Relaxed structures from a DFT study of an N dangling bond (backed by three Ga) near the interface of Si3N4 on the polar faces of GaN

They can include metastable forms and reference structures, such as a clean host or a free molecule. Learned potentials proposed many of the starting structures, and made any amorphous part.

A reaction's end (Ga75H22N146Si50, charge +1), relaxed in r2SCAN:
293
Lattice="11.4786 0 0 -0.4415 11.4701 0 -0.2932 -0.2245 23.9293" pbc="T T T"
H 7.231 10.313 0.013
N 10.157 1.235 0.439
N 0.029 6.627 0.542
N 9.18 4.402 0.681
N 1.684 0.436 0.827
N 6.989 1.968 0.784
N 3.834 2.72 0.829
N 0.76 3.57 0.831
N 6.127 4.982 0.756
N 3.048 5.781 0.831
N 2.168 8.859 0.818
N 10.535 9.636 0.771
N 4.301 11.094 0.774
N 8.294 7.356 0.914
N 5.258 8.084 0.875
N 7.412 10.409 1.002
Ga 8.734 2.495 1.249
Ga 10.118 7.848 1.342
Ga 9.227 10.975 1.31
Ga 6.527 0.278 1.444
Ga 3.37 0.894 1.45
Ga 0.392 1.67 1.356
Ga 5.695 3.166 1.407
Ga 10.937 4.87 1.42
Ga 4.819 6.279 1.424
Ga 1.716 7.084 1.398
Ga 0.831 10.193 1.378
Ga 2.554 4.011 1.488
Ga 7.852 5.56 1.456
Ga 3.916 9.352 1.487
Ga 7.002 8.624 1.55
N 0.355 1.744 3.329
N 8.792 2.505 3.262
N 10.963 4.832 3.334
N 1.7 7.078 3.333
N 10.105 7.846 3.301
N 0.812 10.12 3.349
N 9.217 10.938 3.288
N 6.529 0.199 3.393
N 3.469 0.952 3.396
N 5.649 3.262 3.36
N 2.569 4.021 3.392
N 7.867 5.552 3.372
N 4.789 6.311 3.353
N 3.905 9.365 3.401
N 6.995 8.61 3.451
Ga 1.678 0.45 3.989
Ga 10.087 1.236 3.99
Ga 7.011 1.995 3.962
Ga 3.903 2.732 4.03
Ga 0.792 3.508 4.002
Ga 9.202 4.266 3.983
Ga 6.099 5.026 4.017
Ga 3.02 5.807 4.02
Ga -0.064 6.599 4.017
Ga 8.347 7.337 4.015
Ga 2.121 8.87 4.022
Ga 10.526 9.649 3.974
Ga 7.452 10.429 4.004
Ga 5.224 8.089 4.053
Ga 4.342 11.162 4.055
N 10.09 1.224 5.948
N 7.003 1.989 5.925
N 0.809 3.512 5.946
N 9.212 4.276 5.927
N 6.108 5.037 5.95
N 8.341 7.345 5.949
N 10.526 9.648 5.928
N 1.685 0.456 5.954
N 3.896 2.746 5.97
N 3.019 5.806 5.953
N -0.065 6.584 5.953
N 5.222 8.092 5.978
N 2.127 8.872 5.96
N 7.451 10.414 5.95
N 4.339 11.159 5.992
Ga 6.557 0.209 6.6
Ga 3.443 0.965 6.623
Ga 0.376 1.73 6.625
Ga 8.76 2.492 6.587
Ga 5.67 3.245 6.593
Ga 2.573 4.02 6.611
Ga 10.976 4.789 6.592
Ga 7.881 5.554 6.563
Ga 4.785 6.302 6.61
Ga 1.706 7.089 6.603
Ga 10.1 7.88 6.601
Ga 7.002 8.626 6.576
Ga 3.892 9.371 6.612
Ga 0.805 10.151 6.622
Ga 9.213 10.912 6.609
N 8.757 2.497 8.534
N 5.665 3.238 8.538
N 10.991 4.791 8.538
N 7.877 5.565 8.495
N 4.787 6.289 8.546
N 1.716 7.089 8.535
N 10.108 7.904 8.545
N 6.994 8.627 8.514
N 3.89 9.356 8.545
N 6.546 0.195 8.555
N 3.444 0.968 8.572
N 0.388 1.729 8.592
N 2.576 4.019 8.559
N 0.816 10.148 8.587
N 9.213 10.909 8.565
Ga 9.204 4.301 9.129
Ga -0.057 6.601 9.142
Ga 8.333 7.355 9.122
Ga 5.233 8.084 9.144
Ga 10.085 1.227 9.197
Ga 6.992 1.979 9.189
Ga 3.897 2.75 9.221
Ga 0.831 3.514 9.246
Ga 6.128 5.017 9.161
Ga 3.012 5.801 9.205
Ga 2.133 8.861 9.226
Ga 7.442 10.398 9.188
Ga 4.317 11.142 9.177
Ga 1.705 0.443 9.285
Ga 10.544 9.68 9.286
N 8.345 7.377 11.034
N 10.064 1.243 11.133
N 9.198 4.34 11.05
N 6.142 4.984 11.107
N 3.006 5.801 11.145
N -0.059 6.634 11.058
N 5.246 8.047 11.076
N 4.277 11.094 11.11
N 6.993 1.961 11.154
N 3.896 2.756 11.171
N 0.828 3.527 11.238
N 2.147 8.832 11.179
N 7.43 10.394 11.153
N 1.717 0.428 11.264
N 10.554 9.742 11.314
Ga 6.476 0.155 11.714
Ga 8.774 2.564 11.699
Ga 10.96 4.867 11.656
Ga 7.872 5.623 11.717
Ga 4.798 6.251 11.707
Ga 10.092 7.897 11.733
Ga 7 8.587 11.704
Ga 5.668 3.216 11.777
Ga 1.676 7.05 11.818
Ga 3.933 9.283 11.753
Ga 3.489 0.963 11.865
Ga 0.35 1.711 11.854
Ga 2.604 4.051 11.926
Ga 9.127 11 11.868
Ga 0.929 10.104 12.01
H 3.76 1.115 13.444
H 0.208 1.52 13.392
N 6.104 -0.011 13.546
N 8.948 2.947 13.551
N 10.796 5.197 13.587
N 8.084 5.773 13.632
N 5.015 6.098 13.601
N 10.001 7.817 13.63
N 6.987 8.28 13.593
N 1.406 7.122 13.74
N 4.062 8.678 13.743
N 2.954 4.269 13.8
N 9.029 -0.012 13.93
N 5.582 3.129 13.864
H -0.012 4.532 14.005
N 1.57 9.811 13.957
H 6.554 3.378 14.085
Si 9.152 4.569 14.083
Si 8.405 7.416 14.148
H 4.267 9.615 14.124
Si 5.499 7.606 14.194
Si -0.214 6.833 14.265
Si 4.56 4.643 14.355
H 0.446 2.656 14.454
Si 2.387 8.332 14.48
H 9.327 10.96 14.479
Si 5.602 1.322 14.573
Si 6.963 11.165 14.615
Si 8.837 1.708 14.71
N 0.553 3.394 15.156
N 7.258 1.364 15.278
Si 2.177 3.897 15.267
Si 0.897 10.593 15.25
N 1.523 0.8 15.505
N 10.672 10.637 15.678
N 9.206 4.324 15.751
N 4.659 0.45 15.904
N 10.096 1.83 15.912
N 3.371 2.731 15.852
N 5.698 7.64 15.906
N 8.474 7.851 15.858
N 6.594 10.165 15.927
N -0.381 6.783 16.017
N 4.716 4.824 16.087
Si 10.614 3.454 16.176
N 2.808 8.036 16.17
Si -0.101 0.799 16.279
Si 3.023 1.168 16.278
H 9.045 5.115 16.36
N 1.958 5.246 16.399
Si 7.043 8.579 16.44
Si 9.811 7.578 16.897
Si 4.379 7.921 16.899
N 1.293 10.024 16.896
Si 5.275 10.856 16.914
Si 4.544 3.333 16.981
H 6.425 2.049 17.061
Si 3.454 5.385 17.199
Si 0.506 5.744 17.152
Si -0.359 10.19 17.297
N 4.254 9.569 17.534
N 11.076 4.203 17.619
Si 2.516 9.163 17.598
N 5.703 2.352 17.722
H 6.814 6.036 17.84
N 2.598 1.342 17.93
N 10.312 8.906 17.944
N -0.141 0.308 18.005
N 9.403 6.428 18.092
N 4.067 6.69 18.101
N 6.865 0.111 18.172
N 3.504 3.996 18.203
N 7.093 8.757 18.154
H 2.044 0.604 18.336
H 8.764 2.129 18.62
N 0.614 6.733 18.596
Si 7.933 5.984 18.794
Si 2.671 2.725 18.93
Si 7.38 10.35 18.878
Si 5.929 1.264 19.147
N 9.644 2.196 19.127
Si 10.069 3.876 19.056
N 8.361 4.419 19.341
N 2.112 8.844 19.338
Si 10.365 0.674 19.415
Si 10.572 6.503 19.373
N 8.985 10.66 19.509
Si 10.12 9.287 19.645
Si 6.508 8.118 19.716
Si 4.284 6.275 19.819
Si 1.614 7.264 19.94
N 4.984 -0.068 19.952
N 1.294 3.022 19.962
N 3.795 2.304 20.136
N 10.932 4.97 20.091
N 5.434 4.901 20.177
N 7.504 6.854 20.25
N 2.575 5.857 20.29
N 9.911 7.761 20.325
N 4.9 7.917 20.275
N 6.644 9.747 20.317
N 6.392 2.469 20.373
Si 7.115 4.029 20.43
N 2.147 0.312 20.512
Si 1.132 4.649 20.606
N -0.022 9.879 20.607
Si 1.722 10.057 20.584
Si 4.89 3.368 20.75
Si 3.78 0.738 20.79
Si 4.787 9.73 20.799
Si 1.132 1.59 21.047
N 10.991 0.931 21.136
H -0.383 10.691 21.124
Si 8.697 7.37 21.466
H 0.181 8.236 21.536
N 0.716 7.367 21.578
N 3.142 9.867 21.68
Si 7.266 10.088 21.913
N 8.366 0.281 22.146
N 7.366 4.294 22.174
N 0.805 4.836 22.34
N 8.21 8.74 22.326
N 4.499 3.651 22.416
N 9.548 6.02 22.367
N 5.536 10.138 22.407
H 7.564 0.82 22.496
N 4.087 0.935 22.47
Si 9.807 1.252 22.489
N 1.674 2.297 22.536
N 10.129 3.035 22.519
H 5.49 6.119 22.569
Si -0.17 6.238 22.636
Si 8.971 4.392 22.834
Si 5.798 4.716 22.928
Si 3.426 2.392 23.032
Si 0.376 3.345 23.033
Si 4.056 10.82 22.951
H 2.711 5.511 23.739
H 1.923 8.636 23.724
H 10.165 9.396 23.679
H 7.95 7.292 23.832
H 5.017 7.927 23.785

A reaction's end (Ga75H22N146Si50, charge +1), relaxed in r2SCAN:
293
Lattice="11.4786 0 0 -0.4415 11.4701 0 -0.2932 -0.2245 23.9293" pbc="T T T"
H 7.25 10.293 0.024
N 10.158 1.236 0.443
N 0.033 6.629 0.535
N 9.185 4.406 0.685
N 6.991 1.966 0.791
N 3.84 2.713 0.841
N 0.759 3.571 0.838
N 6.134 4.981 0.767
N 10.539 9.647 0.778
N 4.303 11.09 0.783
N 1.677 0.454 0.902
N 3.052 5.766 0.939
N 8.308 7.361 0.93
N 5.274 8.082 0.914
N 2.158 8.865 0.933
N 7.419 10.407 1.012
Ga 8.732 2.502 1.254
Ga 1.783 7.087 1.341
Ga 10.14 7.85 1.343
Ga 9.233 10.974 1.318
Ga 6.528 0.271 1.446
Ga 0.375 1.701 1.377
Ga 5.697 3.172 1.415
Ga 10.951 4.888 1.419
Ga 4.776 6.273 1.429
Ga 0.868 10.149 1.355
Ga 3.395 0.9 1.468
Ga 2.572 4.055 1.484
Ga 7.852 5.567 1.462
Ga 3.881 9.325 1.485
Ga 7.001 8.62 1.569
N 0.354 1.752 3.344
N 8.797 2.509 3.268
N 10.968 4.836 3.338
N 10.116 7.853 3.306
N 9.221 10.944 3.296
N 6.538 0.203 3.4
N 3.478 0.952 3.411
N 5.657 3.263 3.371
N 2.572 4 3.417
N 7.879 5.554 3.38
N 4.818 6.316 3.39
N 1.703 7.077 3.364
N 3.932 9.372 3.43
N 0.816 10.15 3.369
N 7.012 8.615 3.471
Ga 1.684 0.465 3.997
Ga 10.088 1.24 3.996
Ga 7.016 1.998 3.962
Ga 3.91 2.736 4.036
Ga 0.799 3.519 4.007
Ga 9.212 4.27 3.983
Ga 6.11 5.03 4.024
Ga 3.031 5.805 3.994
Ga -0.051 6.604 4.014
Ga 8.36 7.339 4.017
Ga 2.135 8.87 3.991
Ga 10.53 9.655 3.969
Ga 7.458 10.432 4.008
Ga 5.237 8.09 4.061
Ga 4.354 11.158 4.06
N 7.01 1.99 5.932
N 9.218 4.277 5.933
N 10.532 9.651 5.931
N 1.691 0.464 5.965
N 10.095 1.227 5.957
N 3.905 2.746 5.982
N 0.812 3.514 5.958
N 6.119 5.035 5.963
N 3.026 5.805 5.954
N -0.062 6.585 5.961
N 8.349 7.346 5.957
N 5.231 8.094 5.995
N 2.13 8.878 5.956
N 7.457 10.418 5.959
N 4.346 11.165 6.004
Ga 6.564 0.211 6.6
Ga 3.45 0.968 6.625
Ga 0.38 1.735 6.628
Ga 8.765 2.496 6.587
Ga 5.678 3.246 6.595
Ga 2.579 4.025 6.605
Ga 10.981 4.792 6.592
Ga 7.889 5.556 6.563
Ga 4.789 6.301 6.603
Ga 1.716 7.091 6.589
Ga 10.108 7.882 6.598
Ga 7.009 8.627 6.575
Ga 3.895 9.372 6.604
Ga 0.813 10.153 6.615
Ga 9.219 10.914 6.608
N 8.762 2.498 8.539
N 5.669 3.238 8.546
N 10.995 4.792 8.543
N 7.882 5.567 8.5
N 4.79 6.289 8.55
N 1.72 7.09 8.533
N 10.113 7.906 8.548
N 6.999 8.628 8.518
N 3.893 9.357 8.546
N 6.551 0.196 8.561
N 3.448 0.969 8.58
N 0.391 1.73 8.599
N 2.579 4.019 8.563
N 0.821 10.151 8.589
N 9.218 10.911 8.568
Ga 9.207 4.302 9.126
Ga -0.052 6.603 9.135
Ga 8.337 7.356 9.117
Ga 5.237 8.085 9.136
Ga 10.088 1.229 9.195
Ga 6.996 1.979 9.186
Ga 3.9 2.752 9.216
Ga 0.834 3.516 9.241
Ga 6.132 5.019 9.155
Ga 3.015 5.802 9.197
Ga 2.136 8.861 9.217
Ga 7.447 10.398 9.183
Ga 4.321 11.141 9.171
Ga 1.709 0.444 9.283
Ga 10.549 9.681 9.278
N 8.347 7.377 11.033
N 10.067 1.243 11.136
N 9.199 4.34 11.051
N 6.144 4.985 11.109
N 3.007 5.8 11.148
N -0.058 6.635 11.056
N 5.247 8.046 11.075
N 4.279 11.092 11.109
N 6.995 1.959 11.156
N 3.899 2.757 11.176
N 0.829 3.528 11.242
N 2.147 8.831 11.177
N 7.434 10.392 11.152
N 1.722 0.43 11.27
N 10.557 9.742 11.313
Ga 10.96 4.868 11.649
Ga 6.481 0.151 11.705
Ga 8.776 2.563 11.694
Ga 7.875 5.624 11.709
Ga 4.801 6.252 11.699
Ga 10.092 7.899 11.726
Ga 7 8.588 11.698
Ga 3.933 9.282 11.743
Ga 5.674 3.218 11.768
Ga 1.675 7.051 11.809
Ga 3.496 0.961 11.859
Ga 0.352 1.712 11.854
Ga 2.605 4.049 11.911
Ga 9.13 10.999 11.861
Ga 0.928 10.103 12
H 3.796 1.125 13.446
H 0.209 1.527 13.393
N 6.106 -0.024 13.537
N 8.941 2.947 13.549
N 10.787 5.198 13.582
N 8.076 5.774 13.63
N 5.008 6.096 13.601
N 9.996 7.817 13.625
N 6.981 8.28 13.59
N 1.405 7.112 13.739
N 4.057 8.673 13.741
N 2.961 4.263 13.808
N 9.028 -0.015 13.928
N 5.581 3.127 13.869
H -0.023 4.531 13.998
N 1.561 9.8 13.955
H 6.556 3.369 14.087
Si 9.144 4.568 14.078
Si 8.399 7.417 14.145
H 4.262 9.612 14.119
Si 5.494 7.609 14.192
Si -0.224 6.83 14.26
H 0.443 2.662 14.446
Si 4.577 4.64 14.362
Si 2.385 8.328 14.477
H 9.327 10.959 14.475
Si 5.597 1.31 14.554
Si 6.963 11.158 14.609
Si 8.832 1.704 14.703
N 0.543 3.4 15.151
Si 0.889 10.588 15.246
N 7.251 1.359 15.268
Si 2.158 3.913 15.278
N 1.518 0.797 15.496
N 9.195 4.324 15.747
N 10.666 10.638 15.673
N 4.651 0.458 15.892
N 10.091 1.83 15.906
N 3.345 2.747 15.859
N 5.693 7.638 15.904
N 8.467 7.851 15.854
N 6.586 10.163 15.921
N -0.392 6.781 16.01
N 4.716 4.824 16.091
Si 10.602 3.454 16.172
N 2.804 8.034 16.168
Si -0.108 0.798 16.275
Si 3.017 1.166 16.267
H 9.035 5.116 16.356
N 1.951 5.256 16.401
Si 7.038 8.579 16.439
Si 9.802 7.577 16.896
Si 4.376 7.92 16.899
N 1.286 10.021 16.889
Si 5.271 10.861 16.909
Si 4.547 3.335 16.982
H 6.424 2.048 17.055
Si 0.49 5.746 17.148
Si 3.448 5.388 17.204
Si -0.366 10.192 17.294
N 4.244 9.574 17.52
N 11.07 4.201 17.612
Si 2.507 9.161 17.597
N 5.697 2.346 17.712
H 6.808 6.037 17.839
N 2.594 1.343 17.919
N 10.3 8.909 17.937
N -0.144 0.31 18
N 9.397 6.43 18.094
N 4.065 6.69 18.099
N 6.854 0.112 18.165
N 3.496 3.987 18.193
N 7.088 8.76 18.151
H 2.026 0.608 18.315
H 8.746 2.127 18.64
N 0.596 6.739 18.578
Si 7.925 5.98 18.793
Si 2.67 2.715 18.939
Si 7.372 10.354 18.876
Si 5.916 1.264 19.148
N 9.641 2.196 19.119
Si 10.059 3.875 19.051
N 8.355 4.417 19.337
N 2.102 8.839 19.326
Si 10.363 0.678 19.418
Si 10.568 6.502 19.378
N 8.977 10.668 19.499
Si 10.103 9.296 19.634
Si 6.503 8.124 19.715
Si 4.28 6.271 19.823
N 4.982 -0.067 19.942
Si 1.6 7.256 19.921
N 1.297 3.016 19.968
N 3.808 2.289 20.126
N 10.931 4.965 20.076
N 5.427 4.894 20.162
N 7.502 6.858 20.248
N 2.56 5.844 20.251
N 9.879 7.768 20.313
N 4.897 7.918 20.264
N 6.642 9.751 20.316
N 6.396 2.466 20.364
Si 7.118 4.023 20.438
N 2.135 0.311 20.497
Si 1.129 4.645 20.61
N -0.033 9.874 20.595
Si 1.717 10.054 20.577
Si 3.772 0.72 20.797
Si 4.892 3.36 20.755
Si 4.784 9.739 20.797
N 10.985 0.925 21.136
Si 1.125 1.585 21.054
H -0.396 10.677 21.125
N 0.661 7.339 21.505
Si 8.686 7.365 21.485
H 0.166 8.23 21.503
N 3.144 9.892 21.648
Si 7.255 10.092 21.921
N 8.36 0.282 22.15
N 7.367 4.287 22.173
N 0.785 4.825 22.324
N 8.199 8.742 22.325
N 4.514 3.635 22.416
N 9.545 6.018 22.358
N 5.525 10.141 22.401
H 7.562 0.817 22.517
N 4.072 0.927 22.474
Si 9.8 1.254 22.503
N 1.669 2.281 22.546
N 10.125 3.031 22.518
H 5.522 6.111 22.559
Si -0.165 6.234 22.649
H 3.187 7.543 22.651
Si 8.97 4.389 22.84
H 3.245 6.818 22.815
Si 5.796 4.714 22.947
Si 3.433 2.395 23.049
Si 0.377 3.346 23.045
Si 4.043 10.812 22.965
H 10.174 9.402 23.687
H 7.952 7.294 23.85
H 5.008 7.906 23.824

A reaction's end (Ga75H22N146Si50, charge +1), relaxed in r2SCAN:
293
Lattice="11.4786 0 0 -0.4415 11.4701 0 -0.2932 -0.2245 23.9293" pbc="T T T"
H 7.241 10.301 0.014
N 10.172 1.227 0.44
N 0.036 6.632 0.54
N 9.183 4.407 0.683
N 6.99 1.968 0.785
N 3.835 2.717 0.834
N 0.758 3.572 0.834
N 6.132 4.986 0.758
N 3.061 5.78 0.85
N 2.172 8.863 0.814
N 10.541 9.641 0.767
N 4.299 11.093 0.778
N 1.687 0.447 0.857
N 8.303 7.359 0.917
N 5.266 8.081 0.883
N 7.417 10.404 1.002
Ga 8.728 2.511 1.25
Ga 10.129 7.835 1.34
Ga 9.224 10.973 1.315
Ga 6.542 0.277 1.446
Ga 0.334 1.747 1.402
Ga 5.703 3.185 1.406
Ga 10.944 4.891 1.418
Ga 4.755 6.264 1.41
Ga 1.785 7.025 1.361
Ga 0.827 10.116 1.407
Ga 3.455 0.928 1.489
Ga 2.584 4.098 1.464
Ga 7.845 5.566 1.456
Ga 3.927 9.334 1.49
Ga 6.999 8.615 1.555
N 0.365 1.735 3.331
N 8.8 2.506 3.262
N 10.969 4.834 3.335
N 1.693 7.098 3.341
N 10.11 7.853 3.3
N 0.82 10.146 3.336
N 9.221 10.941 3.289
N 6.531 0.201 3.394
N 3.462 0.948 3.399
N 5.653 3.261 3.361
N 2.57 4.006 3.4
N 7.876 5.553 3.374
N 4.814 6.32 3.376
N 3.909 9.368 3.404
N 7.002 8.616 3.455
Ga 1.683 0.455 4.025
Ga 10.084 1.236 3.998
Ga 7.013 2 3.964
Ga 3.903 2.747 4.034
Ga 0.806 3.522 4.005
Ga 9.21 4.272 3.983
Ga 6.103 5.035 4.02
Ga 3.026 5.814 3.985
Ga -0.051 6.606 4.016
Ga 8.352 7.338 4.016
Ga 2.128 8.864 4.022
Ga 10.526 9.65 3.975
Ga 7.454 10.428 4.008
Ga 5.232 8.083 4.058
Ga 4.35 11.154 4.061
N 10.096 1.226 5.95
N 7.008 1.99 5.926
N 0.809 3.51 5.949
N 9.216 4.277 5.928
N 3.021 5.808 5.942
N 10.533 9.651 5.925
N 1.688 0.459 5.967
N 3.902 2.744 5.973
N 6.115 5.035 5.956
N -0.065 6.585 5.956
N 8.345 7.348 5.951
N 5.226 8.099 5.985
N 2.128 8.881 5.96
N 7.455 10.417 5.953
N 4.342 11.164 5.994
Ga 6.562 0.211 6.602
Ga 3.451 0.969 6.633
Ga 0.377 1.737 6.635
Ga 8.763 2.496 6.589
Ga 5.676 3.247 6.595
Ga 2.577 4.027 6.604
Ga 10.979 4.792 6.593
Ga 7.885 5.556 6.564
Ga 4.785 6.302 6.602
Ga 1.712 7.088 6.595
Ga 10.104 7.88 6.601
Ga 7.004 8.627 6.578
Ga 3.895 9.373 6.614
Ga 0.808 10.15 6.632
Ga 9.217 10.913 6.612
N 8.76 2.497 8.535
N 5.668 3.238 8.54
N 10.994 4.792 8.539
N 7.881 5.567 8.496
N 4.789 6.29 8.543
N 1.718 7.091 8.531
N 10.111 7.907 8.545
N 6.998 8.629 8.516
N 3.892 9.359 8.547
N 6.548 0.196 8.557
N 3.446 0.969 8.577
N 0.39 1.729 8.597
N 2.578 4.02 8.556
N 0.818 10.15 8.593
N 9.217 10.91 8.565
Ga 9.206 4.302 9.13
Ga -0.053 6.603 9.14
Ga 8.336 7.356 9.122
Ga 5.235 8.084 9.142
Ga 10.086 1.228 9.199
Ga 6.994 1.98 9.191
Ga 3.899 2.753 9.221
Ga 0.834 3.517 9.246
Ga 6.13 5.019 9.158
Ga 3.014 5.802 9.2
Ga 2.136 8.86 9.227
Ga 7.445 10.398 9.189
Ga 4.32 11.142 9.18
Ga 1.708 0.444 9.29
Ga 10.546 9.681 9.289
N 8.347 7.377 11.034
N 10.065 1.242 11.135
N 9.199 4.34 11.05
N 6.143 4.985 11.106
N 3.006 5.801 11.143
N -0.058 6.635 11.056
N 5.247 8.047 11.075
N 4.278 11.094 11.112
N 6.994 1.96 11.155
N 3.898 2.757 11.172
N 0.829 3.527 11.239
N 2.148 8.832 11.179
N 7.431 10.394 11.153
N 1.72 0.429 11.268
N 10.556 9.743 11.316
Ga 6.478 0.154 11.715
Ga 8.775 2.564 11.699
Ga 10.961 4.868 11.654
Ga 7.872 5.623 11.716
Ga 4.798 6.251 11.705
Ga 10.094 7.897 11.732
Ga 7 8.587 11.703
Ga 5.67 3.218 11.776
Ga 1.677 7.05 11.817
Ga 3.934 9.282 11.753
Ga 3.493 0.965 11.866
Ga 0.352 1.711 11.856
Ga 2.605 4.052 11.925
Ga 9.128 10.999 11.87
Ga 0.931 10.103 12.011
H 3.771 1.12 13.447
H 0.208 1.518 13.392
N 6.103 -0.016 13.545
N 8.945 2.946 13.55
N 10.795 5.195 13.585
N 8.083 5.772 13.631
N 5.014 6.096 13.6
N 10 7.817 13.629
N 6.985 8.279 13.592
N 1.405 7.12 13.739
N 4.061 8.675 13.742
N 2.953 4.267 13.799
N 9.026 -0.014 13.931
N 5.581 3.128 13.863
H -0.013 4.531 14.003
N 1.57 9.809 13.957
H 6.553 3.375 14.086
Si 9.15 4.568 14.081
Si 8.403 7.415 14.146
H 4.266 9.613 14.124
Si 5.498 7.604 14.192
Si -0.216 6.831 14.263
H 0.446 2.655 14.448
Si 4.56 4.642 14.354
Si 2.386 8.329 14.479
H 9.324 10.958 14.479
Si 5.595 1.318 14.569
Si 6.96 11.163 14.615
Si 8.833 1.707 14.709
N 0.552 3.392 15.152
Si 0.896 10.59 15.249
N 7.253 1.362 15.277
Si 2.176 3.895 15.265
N 1.52 0.797 15.506
N 9.204 4.322 15.749
N 10.67 10.635 15.674
N 4.655 0.445 15.902
N 10.094 1.828 15.909
N 3.369 2.727 15.85
N 5.695 7.637 15.905
N 8.471 7.85 15.855
N 6.591 10.162 15.927
N -0.384 6.78 16.014
N 4.714 4.821 16.087
Si 10.613 3.451 16.171
N 2.807 8.033 16.169
Si -0.104 0.796 16.274
Si 3.021 1.165 16.278
H 9.045 5.113 16.359
N 1.957 5.243 16.399
Si 7.04 8.576 16.439
Si 9.807 7.574 16.893
Si 4.378 7.916 16.9
N 1.29 10.02 16.894
Si 5.271 10.852 16.912
Si 4.543 3.329 16.978
H 6.42 2.042 17.059
Si 0.504 5.742 17.149
Si 3.453 5.381 17.201
Si -0.363 10.187 17.293
N 4.251 9.566 17.534
N 11.075 4.198 17.615
Si 2.513 9.158 17.595
N 5.699 2.346 17.72
H 6.807 6.038 17.843
N 2.596 1.337 17.931
N 10.305 8.905 17.939
N -0.144 0.305 18.001
N 9.398 6.425 18.087
N 4.066 6.686 18.102
N 6.858 0.106 18.172
N 3.503 3.99 18.202
N 7.088 8.753 18.154
H 2.034 0.602 18.331
H 8.751 2.128 18.628
N 0.607 6.735 18.589
Si 7.928 5.982 18.794
Si 2.673 2.72 18.932
Si 7.374 10.345 18.876
Si 10.061 3.875 19.048
Si 5.927 1.26 19.146
N 9.638 2.193 19.123
N 8.355 4.416 19.337
N 2.112 8.838 19.334
Si 10.356 0.67 19.405
Si 10.567 6.499 19.368
N 8.979 10.657 19.506
Si 10.113 9.282 19.639
Si 6.504 8.112 19.717
Si 4.277 6.268 19.822
Si 1.608 7.256 19.936
N 4.981 -0.071 19.959
N 1.297 3.019 19.968
N 3.793 2.297 20.142
N 10.927 4.966 20.079
N 5.43 4.894 20.172
N 2.566 5.848 20.274
N 7.502 6.852 20.252
N 9.906 7.758 20.319
N 4.896 7.914 20.276
N 6.641 9.743 20.318
N 6.395 2.464 20.37
Si 7.114 4.029 20.432
N 2.138 0.306 20.514
Si 1.125 4.649 20.605
N -0.026 9.877 20.599
Si 1.719 10.049 20.573
Si 4.894 3.36 20.749
Si 3.772 0.731 20.794
Si 4.786 9.724 20.799
Si 1.122 1.592 21.035
N 10.984 0.927 21.132
H -0.388 10.698 21.098
Si 8.699 7.366 21.467
H 0.162 8.218 21.521
N 0.711 7.359 21.567
N 3.138 9.869 21.68
Si 7.268 10.085 21.912
N 8.361 0.282 22.149
N 7.361 4.296 22.174
N 0.781 4.813 22.322
N 8.22 8.744 22.323
N 4.517 3.633 22.413
N 9.55 6.02 22.365
N 5.537 10.137 22.408
H 7.556 0.822 22.492
N 4.056 0.924 22.482
Si 9.795 1.26 22.477
N 10.113 3.029 22.519
N 1.65 2.248 22.56
H 5.49 6.124 22.56
Si -0.158 6.228 22.642
Si 8.964 4.397 22.833
Si 5.787 4.726 22.934
Si 3.437 2.409 23.037
Si 0.366 3.343 23.036
Si 4.063 10.817 22.95
H 1.936 8.622 23.72
H 10.16 9.388 23.675
H 1.439 0.308 23.77
H 7.954 7.29 23.835
H 5.013 7.91 23.792
